Relaxed surfaces of Zr2GeAs3 (P-4m2)

Miller indices refer to the conventional cell with roughly a = 3.7 Å, c = 8.3 Å. A slab's termination, or an adsorbate's site, needn't be the most stable one. Unless it was free, the lattice is the bulk crystal's, which may come from another functional.

A (001) slab (6 As, 2 Ge and 4 Zr atoms), relaxed in r2SCAN:
12
Lattice="3.7166 0 0 0 3.7166 0 0 0 29.6185" pbc="T T F"
As 0 1.858 7.553
Zr 1.858 0 8.45
Ge 0 0 10.675
As 1.858 1.858 10.682
Zr 0 1.858 12.885
As 1.858 0 13.837
As 0 1.858 15.782
Zr 1.858 0 16.733
Ge 0 0 18.944
As 1.858 1.858 18.936
Zr 0 1.858 21.169
As 1.858 0 22.065
